Relaxed structures from a DFT study of interstitial Al at the 30° Shockley partial in Si (Fd-3m)

They can include metastable forms and reference structures, such as a clean host or a free molecule. Learned potentials proposed many of the starting structures, and made any amorphous part.

The defect in the perfect supercell (AlSi576), relaxed in r2SCAN:
577
Lattice="20.0042 -18.8602 0 20.0042 18.8602 0 0 0 15.3993" pbc="T T T"
Si 20.002 -16.502 0.001
Si 22.225 -15.718 0.001
Si 15.558 -13.356 0
Si 22.221 -13.361 0.002
Si 17.78 -12.572 0.001
Si 24.443 -12.576 0.004
Si 11.114 -10.214 -0.001
Si 17.778 -10.215 0.001
Si 24.426 -10.219 0.008
Si 13.336 -9.428 0
Si 20 -9.43 0.002
Si 26.64 -9.427 0.022
Si 13.336 -7.071 0.001
Si 20.001 -7.073 0.001
Si 26.66 -7.071 0.001
Si 8.892 -6.285 0
Si 15.558 -6.286 0.001
Si 22.223 -6.286 0.002
Si 28.878 -6.276 0.014
Si 8.891 -3.928 0
Si 15.559 -3.929 0.001
Si 22.225 -3.929 0.001
Si 28.89 -3.919 0
Si 35.565 -3.919 0.001
Si 4.446 -3.144 -0.001
Si 11.114 -3.143 0.001
Si 17.782 -3.145 0.001
Si 24.447 -3.142 0.001
Si 31.103 -3.114 0.02
Si 4.444 -0.787 0
Si 11.114 -0.786 0.001
Si 17.783 -0.788 0.001
Si 24.449 -0.785 0
Si 31.113 -0.763 0.006
Si 37.786 -0.781 0
Si 0.001 0.001 0
Si 6.668 -0.002 0.001
Si 13.337 -0.002 0.001
Si 20.005 -0.001 0
Si 26.67 0.003 0
Si 33.341 0.008 0.001
Si 6.664 2.355 0.002
Si 13.338 2.355 0.002
Si 20.007 2.356 0
Si 26.672 2.36 -0.001
Si 33.34 2.365 0
Si 8.889 3.139 0.002
Si 15.562 3.137 0.002
Si 22.229 3.143 -0.001
Si 28.894 3.148 0
Si 35.563 3.147 0
Si 8.882 5.496 0.004
Si 15.569 5.494 0.005
Si 22.23 5.5 -0.001
Si 28.895 5.505 -0.001
Si 11.111 6.265 0.005
Si 17.789 6.282 0
Si 24.452 6.288 -0.001
Si 31.118 6.289 -0.001
Si 11.097 8.622 0.027
Si 17.793 8.638 0.003
Si 20.012 9.43 -0.001
Si 26.674 9.432 -0.001
Si 13.353 11.81 0.026
Si 20.008 11.787 -0.001
Si 26.674 11.789 -0.001
Si 15.579 12.583 0.001
Si 22.23 12.574 -0.002
Si 22.228 14.931 -0.001
Si 17.786 15.72 -0.002
Si 13.394 9.389 0.097
Si 18.892 -15.716 1.925
Si 18.89 -13.359 1.926
Si 25.556 -13.362 1.927
Si 14.447 -12.571 1.925
Si 21.112 -12.574 1.927
Si 14.446 -10.214 1.925
Si 21.105 -10.217 1.929
Si 27.772 -10.221 1.928
Si 10.003 -9.428 1.924
Si 16.668 -9.429 1.926
Si 23.323 -9.429 1.933
Si 29.992 -9.427 1.942
Si 10.003 -7.071 1.924
Si 16.669 -7.072 1.926
Si 23.332 -7.072 1.927
Si 30.002 -7.07 1.928
Si 12.225 -6.286 1.925
Si 18.891 -6.287 1.926
Si 25.554 -6.285 1.929
Si 32.22 -6.276 1.941
Si 5.557 -3.929 1.924
Si 12.225 -3.929 1.926
Si 18.893 -3.931 1.925
Si 25.557 -3.927 1.926
Si 32.23 -3.918 1.926
Si 7.78 -3.143 1.925
Si 14.448 -3.144 1.926
Si 21.114 -3.144 1.926
Si 27.779 -3.138 1.928
Si 34.453 -3.138 1.926
Si 1.111 -0.785 1.925
Si 7.78 -0.786 1.926
Si 14.449 -0.787 1.926
Si 21.116 -0.787 1.925
Si 27.782 -0.78 1.925
Si 34.452 -0.78 1.925
Si 3.334 0 1.925
Si 10.003 -0.001 1.926
Si 16.672 -0.004 1.926
Si 23.338 0 1.925
Si 30.001 0.014 1.931
Si 36.675 0.003 1.925
Si 3.332 2.357 1.926
Si 10.002 2.356 1.927
Si 16.674 2.353 1.927
Si 23.34 2.357 1.924
Si 30.004 2.369 1.927
Si 36.673 2.36 1.925
Si 5.555 3.141 1.927
Si 12.226 3.138 1.928
Si 18.896 3.14 1.925
Si 25.561 3.145 1.924
Si 32.228 3.148 1.925
Si 12.227 5.495 1.933
Si 18.899 5.497 1.926
Si 25.563 5.502 1.923
Si 32.229 5.505 1.925
Si 7.774 6.284 1.929
Si 14.458 6.253 1.938
Si 21.12 6.286 1.924
Si 27.784 6.29 1.924
Si 21.122 8.643 1.924
Si 27.786 8.647 1.923
Si 16.707 9.432 1.937
Si 23.343 9.431 1.923
Si 16.677 11.788 1.93
Si 23.34 11.788 1.924
Si 18.9 12.575 1.924
Si 25.563 12.575 1.924
Si 18.895 14.932 1.924
Si 21.118 15.717 1.924
Si 14.512 8.601 2.021
Si 20.003 -16.502 3.85
Si 15.557 -13.357 3.85
Si 11.113 -10.213 3.849
Si 13.335 -9.428 3.85
Si 8.892 -6.285 3.849
Si 8.891 -3.929 3.85
Si 28.894 -3.926 3.849
Si 35.565 -3.926 3.849
Si 4.447 -3.143 3.849
Si 17.782 -3.147 3.85
Si 4.446 -0.785 3.85
Si 17.784 -0.791 3.849
Si 24.449 -0.785 3.85
Si 31.117 -0.779 3.849
Si 37.786 -0.784 3.849
Si 0 0.001 3.849
Si 20.005 -0.002 3.85
Si 33.34 0.004 3.85
Si 20.008 2.355 3.849
Si 26.672 2.36 3.849
Si 33.339 2.361 3.849
Si 22.229 3.142 3.849
Si 35.562 3.146 3.85
Si 22.232 5.499 3.848
Si 28.894 5.506 3.85
Si 24.453 6.288 3.848
Si 31.117 6.29 3.85
Si 24.456 8.645 3.847
Si 26.676 9.433 3.848
Si 26.674 11.789 3.849
Si 22.231 12.575 3.849
Si 22.229 14.932 3.849
Si 17.783 15.719 3.849
Si 22.225 -15.717 3.851
Si 22.223 -13.36 3.851
Si 17.779 -12.572 3.851
Si 24.446 -12.574 3.852
Si 17.776 -10.215 3.852
Si 24.443 -10.217 3.852
Si 19.997 -9.43 3.853
Si 26.666 -9.429 3.854
Si 13.335 -7.071 3.85
Si 20.001 -7.073 3.852
Si 26.668 -7.072 3.851
Si 15.558 -6.286 3.851
Si 22.223 -6.286 3.852
Si 28.89 -6.284 3.853
Si 15.559 -3.93 3.851
Si 22.225 -3.929 3.851
Si 11.114 -3.144 3.85
Si 24.447 -3.142 3.851
Si 31.114 -3.138 3.851
Si 11.114 -0.787 3.851
Si 6.668 0 3.85
Si 13.337 -0.003 3.852
Si 26.67 0.003 3.85
Si 6.667 2.357 3.851
Si 13.339 2.353 3.853
Si 8.89 3.142 3.852
Si 15.565 3.129 3.856
Si 28.892 3.15 3.851
Si 8.889 5.499 3.852
Si 15.571 5.483 3.861
Si 11.112 6.283 3.853
Si 17.789 6.282 3.851
Si 11.115 8.638 3.855
Si 17.804 8.64 3.86
Si 13.333 9.433 3.872
Si 20.021 9.43 3.853
Si 13.342 11.789 3.854
Si 20.01 11.788 3.85
Si 15.562 12.576 3.85
Si 18.892 -15.716 5.775
Si 18.891 -13.359 5.775
Si 25.558 -13.361 5.776
Si 14.446 -12.572 5.774
Si 21.113 -12.573 5.776
Si 14.444 -10.214 5.775
Si 21.111 -10.216 5.776
Si 27.78 -10.218 5.776
Si 10.003 -9.428 5.774
Si 16.665 -9.429 5.775
Si 23.333 -9.429 5.776
Si 30.002 -9.428 5.776
Si 10.002 -7.071 5.774
Si 16.668 -7.072 5.776
Si 23.335 -7.072 5.776
Si 30.006 -7.072 5.774
Si 12.225 -6.286 5.775
Si 18.89 -6.287 5.776
Si 25.557 -6.285 5.775
Si 32.226 -6.283 5.774
Si 5.558 -3.928 5.774
Si 12.225 -3.929 5.775
Si 18.892 -3.93 5.776
Si 25.559 -3.928 5.775
Si 32.23 -3.925 5.774
Si 7.781 -3.143 5.775
Si 14.448 -3.145 5.776
Si 21.114 -3.143 5.776
Si 27.78 -3.141 5.774
Si 34.452 -3.14 5.773
Si 1.112 -0.785 5.774
Si 7.78 -0.786 5.775
Si 14.449 -0.789 5.776
Si 21.116 -0.786 5.775
Si 27.783 -0.783 5.774
Si 34.452 -0.782 5.773
Si 3.335 0 5.775
Si 10.003 -0.001 5.776
Si 16.674 -0.011 5.775
Si 23.337 0 5.775
Si 30.004 0.005 5.774
Si 36.675 0.002 5.774
Si 16.679 2.343 5.775
Si 3.333 2.357 5.775
Si 10.002 2.356 5.776
Si 23.339 2.358 5.774
Si 30.005 2.362 5.774
Si 36.673 2.36 5.774
Si 5.556 3.143 5.776
Si 12.226 3.139 5.776
Si 18.897 3.138 5.775
Si 25.561 3.145 5.774
Si 32.228 3.147 5.774
Si 12.227 5.496 5.776
Si 18.901 5.496 5.774
Si 25.562 5.503 5.774
Si 32.228 5.504 5.774
Si 7.777 6.286 5.776
Si 14.449 6.28 5.775
Si 21.123 6.285 5.774
Si 27.783 6.292 5.774
Si 14.457 8.638 5.774
Si 21.133 8.642 5.773
Si 27.785 8.648 5.774
Si 16.678 9.432 5.773
Si 23.351 9.431 5.773
Si 16.676 11.789 5.773
Si 23.343 11.788 5.773
Si 18.898 12.575 5.773
Si 25.564 12.575 5.774
Si 18.895 14.932 5.773
Si 21.118 15.718 5.774
Si 20.003 -16.502 7.699
Si 22.226 -15.717 7.7
Si 15.557 -13.357 7.699
Si 22.224 -13.359 7.7
Si 17.779 -12.572 7.7
Si 24.446 -12.574 7.7
Si 11.113 -10.213 7.699
Si 17.776 -10.215 7.699
Si 24.443 -10.217 7.7
Si 13.335 -9.428 7.7
Si 19.997 -9.429 7.698
Si 26.666 -9.429 7.698
Si 13.335 -7.071 7.7
Si 20.001 -7.073 7.7
Si 26.669 -7.072 7.7
Si 8.892 -6.286 7.7
Si 15.558 -6.286 7.701
Si 22.223 -6.286 7.7
Si 28.89 -6.283 7.696
Si 8.892 -3.929 7.7
Si 15.559 -3.93 7.701
Si 22.225 -3.929 7.7
Si 28.894 -3.926 7.698
Si 35.566 -3.926 7.697
Si 4.447 -3.143 7.699
Si 11.114 -3.144 7.7
Si 17.782 -3.146 7.702
Si 24.447 -3.142 7.699
Si 31.115 -3.138 7.696
Si 4.446 -0.785 7.699
Si 11.114 -0.787 7.7
Si 17.784 -0.791 7.702
Si 24.449 -0.785 7.699
Si 31.117 -0.78 7.697
Si 37.786 -0.784 7.698
Si 0.001 0.001 7.699
Si 6.668 0 7.7
Si 13.337 -0.003 7.7
Si 20.005 -0.002 7.7
Si 26.671 0.003 7.698
Si 33.34 0.004 7.697
Si 6.667 2.357 7.7
Si 13.339 2.353 7.699
Si 20.008 2.355 7.7
Si 26.672 2.36 7.698
Si 33.34 2.361 7.698
Si 8.89 3.141 7.7
Si 15.565 3.128 7.695
Si 22.229 3.142 7.7
Si 35.562 3.146 7.699
Si 28.893 3.15 7.696
Si 8.889 5.499 7.7
Si 15.571 5.482 7.689
Si 22.232 5.499 7.699
Si 28.894 5.506 7.697
Si 11.112 6.283 7.698
Si 17.789 6.282 7.697
Si 24.453 6.288 7.699
Si 31.117 6.29 7.699
Si 11.115 8.638 7.696
Si 17.804 8.64 7.687
Si 24.456 8.645 7.7
Si 13.333 9.433 7.677
Si 20.021 9.43 7.693
Si 26.676 9.432 7.7
Si 13.344 11.789 7.694
Si 20.011 11.788 7.696
Si 26.674 11.789 7.699
Si 15.563 12.577 7.696
Si 22.232 12.575 7.698
Si 22.229 14.932 7.698
Si 17.784 15.719 7.697
Si 14.512 8.599 9.527
Si 18.892 -15.716 9.624
Si 18.89 -13.359 9.624
Si 25.556 -13.362 9.624
Si 14.447 -12.571 9.624
Si 21.112 -12.574 9.624
Si 14.446 -10.214 9.625
Si 21.105 -10.217 9.622
Si 27.774 -10.22 9.623
Si 10.004 -9.428 9.625
Si 16.668 -9.429 9.625
Si 23.324 -9.429 9.619
Si 29.993 -9.426 9.608
Si 10.003 -7.071 9.625
Si 16.669 -7.072 9.625
Si 23.333 -7.072 9.625
Si 30.003 -7.069 9.619
Si 12.225 -6.286 9.625
Si 18.891 -6.287 9.626
Si 25.555 -6.285 9.622
Si 32.222 -6.275 9.608
Si 5.558 -3.929 9.624
Si 12.225 -3.929 9.625
Si 18.893 -3.931 9.626
Si 25.558 -3.927 9.624
Si 32.23 -3.918 9.621
Si 7.781 -3.143 9.624
Si 14.448 -3.144 9.626
Si 21.114 -3.144 9.625
Si 27.78 -3.138 9.621
Si 34.453 -3.137 9.62
Si 1.112 -0.785 9.623
Si 7.78 -0.786 9.625
Si 14.449 -0.787 9.626
Si 21.116 -0.786 9.625
Si 27.782 -0.78 9.623
Si 34.452 -0.78 9.622
Si 3.335 0 9.624
Si 10.002 -0.002 9.625
Si 16.672 -0.004 9.626
Si 23.338 0 9.624
Si 30.001 0.013 9.616
Si 36.675 0.003 9.623
Si 3.332 2.357 9.625
Si 10.002 2.356 9.625
Si 16.674 2.353 9.624
Si 23.34 2.357 9.624
Si 30.004 2.368 9.62
Si 36.673 2.36 9.623
Si 5.555 3.141 9.625
Si 12.226 3.138 9.625
Si 18.896 3.14 9.624
Si 25.561 3.145 9.624
Si 32.228 3.148 9.622
Si 12.227 5.495 9.618
Si 18.899 5.497 9.623
Si 25.563 5.502 9.624
Si 32.229 5.505 9.623
Si 7.775 6.284 9.623
Si 14.458 6.252 9.612
Si 21.12 6.286 9.623
Si 27.785 6.289 9.624
Si 21.123 8.643 9.622
Si 27.786 8.646 9.624
Si 16.707 9.433 9.61
Si 23.344 9.431 9.623
Si 16.678 11.788 9.615
Si 23.341 11.788 9.623
Si 18.901 12.575 9.621
Si 25.563 12.575 9.624
Si 18.896 14.933 9.622
Si 21.118 15.718 9.623
Si 20.002 -16.502 11.549
Si 22.225 -15.718 11.549
Si 15.558 -13.356 11.549
Si 22.221 -13.361 11.549
Si 17.781 -12.572 11.55
Si 24.444 -12.576 11.548
Si 11.114 -10.214 11.549
Si 17.778 -10.215 11.55
Si 24.425 -10.218 11.544
Si 13.336 -9.428 11.55
Si 20 -9.429 11.55
Si 26.639 -9.427 11.53
Si 8.892 -6.286 11.549
Si 22.223 -6.286 11.55
Si 28.88 -6.275 11.534
Si 8.891 -3.928 11.55
Si 28.891 -3.918 11.549
Si 35.566 -3.919 11.544
Si 4.446 -3.143 11.549
Si 24.447 -3.142 11.549
Si 31.105 -3.114 11.528
Si 4.445 -0.786 11.549
Si 24.449 -0.785 11.549
Si 31.113 -0.762 11.541
Si 37.787 -0.782 11.547
Si 0.001 0.001 11.548
Si 6.668 -0.002 11.55
Si 20.005 -0.001 11.55
Si 26.671 0.003 11.548
Si 33.341 0.008 11.546
Si 20.007 2.356 11.549
Si 26.672 2.36 11.548
Si 33.34 2.365 11.548
Si 15.562 3.137 11.55
Si 22.229 3.143 11.549
Si 28.894 3.148 11.548
Si 35.563 3.148 11.548
Si 8.883 5.496 11.548
Si 15.569 5.494 11.546
Si 22.23 5.5 11.548
Si 28.895 5.505 11.549
Si 11.111 6.265 11.547
Si 17.789 6.282 11.548
Si 24.452 6.288 11.548
Si 31.118 6.289 11.549
Si 11.098 8.622 11.525
Si 17.793 8.638 11.544
Si 24.453 8.645 11.548
Si 13.396 9.389 11.451
Si 20.013 9.43 11.547
Si 26.675 9.432 11.549
Si 13.354 11.81 11.522
Si 20.009 11.787 11.547
Si 26.674 11.789 11.549
Si 15.579 12.583 11.543
Si 22.23 12.574 11.548
Si 22.228 14.931 11.548
Si 17.786 15.72 11.547
Si 13.336 -7.071 11.55
Si 20.002 -7.073 11.55
Si 26.66 -7.071 11.55
Si 15.558 -6.286 11.55
Si 15.559 -3.929 11.551
Si 22.225 -3.929 11.55
Si 11.114 -3.143 11.55
Si 17.782 -3.145 11.551
Si 11.114 -0.786 11.55
Si 17.783 -0.788 11.55
Si 13.337 -0.002 11.551
Si 6.665 2.355 11.55
Si 13.338 2.355 11.55
Si 8.889 3.139 11.55
Si 18.895 -15.712 13.474
Si 18.892 -13.356 13.475
Si 25.543 -13.374 13.476
Si 14.447 -12.571 13.474
Si 21.114 -12.572 13.475
Si 27.659 -10.259 13.475
Si 14.447 -10.214 13.475
Si 21.11 -10.215 13.475
Si 29.887 -9.469 13.476
Si 10.003 -9.428 13.474
Si 16.669 -9.429 13.475
Si 23.33 -9.428 13.476
Si 10.003 -7.071 13.474
Si 16.669 -7.072 13.475
Si 23.332 -7.072 13.475
Si 29.972 -7.048 13.474
Si 12.225 -6.286 13.475
Si 18.891 -6.287 13.475
Si 25.553 -6.283 13.475
Si 32.227 -6.161 13.473
Si 5.558 -3.929 13.474
Si 12.225 -3.929 13.475
Si 18.893 -3.93 13.475
Si 25.557 -3.926 13.475
Si 32.228 -3.798 13.474
Si 7.78 -3.143 13.475
Si 14.448 -3.144 13.475
Si 21.114 -3.143 13.475
Si 27.778 -3.137 13.474
Si 34.476 -3.114 13.472
Si 1.109 -0.788 13.474
Si 7.779 -0.786 13.475
Si 14.449 -0.787 13.475
Si 21.116 -0.786 13.475
Si 27.781 -0.78 13.474
Si 34.459 -0.763 13.473
Si 3.331 -0.005 13.474
Si 10.002 -0.001 13.475
Si 16.672 -0.003 13.475
Si 23.338 0.001 13.474
Si 30.003 0.008 13.473
Si 36.682 0.012 13.473
Si 3.327 2.351 13.475
Si 10.001 2.356 13.475
Si 16.674 2.354 13.475
Si 23.339 2.358 13.474
Si 30.005 2.365 13.473
Si 36.677 2.367 13.474
Si 5.548 3.132 13.475
Si 12.225 3.136 13.476
Si 18.895 3.141 13.475
Si 25.561 3.145 13.473
Si 32.229 3.147 13.473
Si 12.226 5.494 13.476
Si 18.898 5.498 13.474
Si 25.562 5.502 13.473
Si 32.229 5.504 13.474
Si 7.76 6.255 13.475
Si 14.453 6.265 13.476
Si 21.12 6.286 13.473
Si 27.784 6.29 13.473
Si 14.48 8.622 13.474
Si 21.121 8.643 13.473
Si 27.785 8.647 13.473
Si 16.694 9.432 13.473
Si 23.343 9.431 13.473
Al 12.223 10.218 13.473
Si 16.677 11.79 13.472
Si 23.341 11.788 13.473
Si 18.9 12.575 13.472
Si 25.563 12.574 13.473
Si 18.893 14.932 13.473
Si 21.117 15.716 13.473
Si 24.453 8.645 15.398
